Relaxed point defects in Al7O10 (C2/m)

Each is one defect in a periodic cell, named by the atoms that it adds and removes. Nearby atoms may have rearranged, and its site needn't be the most stable one. Unless it was free, the lattice is the bulk crystal's, which may come from another functional.

One interstitial He atom (Al42HeO60), relaxed in r2SCAN with the lattice free:
103
Lattice="-5.9155 -4.3721 -0.0291 5.9155 -4.3721 0.0291 -3.3376 0 20.4042" pbc="T T T"
O -1.974 -5.834 0.338
O -1.974 -2.919 0.338
O 3.941 -4.377 0.367
Al -3.811 -5.834 0.961
Al 2.104 -4.377 0.99
Al -3.811 -2.919 0.961
O 0.259 -7.291 1.304
O 0.259 -4.377 1.305
O 0.259 -1.462 1.304
Al -0.681 -5.834 1.586
Al 5.235 -4.377 1.614
Al -0.681 -2.919 1.586
O 2.408 -5.834 2.126
O -3.507 -4.377 2.097
O 2.408 -2.919 2.126
O -1.094 -5.834 3.289
O 4.821 -4.377 3.316
O -1.094 -2.92 3.289
Al 2.006 -5.834 3.833
Al -3.909 -4.377 3.804
Al 2.006 -2.919 3.833
O 1.07 -7.292 4.13
O 1.071 -4.377 4.131
O 1.07 -1.462 4.13
Al -0.786 -7.292 4.429
Al -0.784 -4.377 4.431
Al -0.786 -1.462 4.429
O -2.629 -7.291 5.061
O -2.628 -4.377 5.064
O -2.629 -1.462 5.061
O -6.528 -4.377 5.735
O -0.61 -5.835 5.769
O -0.61 -2.919 5.769
Al -2.463 -5.833 6.443
Al -2.463 -2.921 6.443
Al 3.451 -4.377 6.47
O -4.303 -5.833 6.823
O -4.303 -2.921 6.823
O 1.611 -4.377 6.854
Al 0.675 -5.835 7.03
Al -5.244 -4.377 6.994
Al 0.675 -2.918 7.03
O -2.151 -7.29 7.535
O -2.142 -4.377 7.54
O -2.151 -1.463 7.535
O -0.126 -5.837 8.611
O -6.056 -4.377 8.564
O -0.126 -2.917 8.611
Al -1.15 -7.291 9.007
Al -1.138 -4.377 9.013
Al -1.15 -1.462 9.007
He -5.246 -4.377 10.938
Al -2.224 -7.292 11.356
Al -2.213 -4.377 11.36
Al -2.224 -1.461 11.356
O -3.229 -5.834 11.766
O 2.676 -4.377 11.788
O -3.229 -2.92 11.766
O -1.215 -7.294 12.826
O -1.212 -4.377 12.831
O -1.215 -1.46 12.826
Al -4.032 -5.834 13.346
Al -4.032 -2.919 13.346
Al 1.879 -4.377 13.369
O 0.943 -5.836 13.544
O -4.969 -4.377 13.529
O 0.943 -2.918 13.544
Al -0.898 -5.836 13.924
Al -6.813 -4.377 13.896
Al -0.898 -2.918 13.924
O -2.747 -5.835 14.602
O 3.165 -4.377 14.628
O -2.747 -2.919 14.602
O -0.731 -7.292 15.305
O -0.73 -4.377 15.306
O -0.731 -1.461 15.305
Al -2.574 -7.291 15.94
Al -2.572 -4.377 15.941
Al -2.574 -1.462 15.94
O -4.429 -7.291 16.237
O -4.428 -4.377 16.241
O -4.429 -1.462 16.237
Al -5.365 -5.834 16.535
Al -5.365 -2.92 16.535
Al 0.551 -4.377 16.563
O -2.264 -5.835 17.081
O -8.181 -4.377 17.05
O -2.264 -2.919 17.081
O -5.768 -5.834 18.242
O -5.768 -2.919 18.242
O 0.149 -4.377 18.271
Al -2.678 -5.834 18.783
Al -8.594 -4.377 18.754
Al -2.678 -2.919 18.783
O -3.618 -7.291 19.064
O -3.618 -4.377 19.064
O -3.618 -1.462 19.064
Al 0.452 -5.834 19.407
Al -5.463 -4.377 19.378
Al 0.452 -2.919 19.407
O -1.384 -5.834 20.03
O -7.3 -4.377 20.001
O -1.384 -2.919 20.03
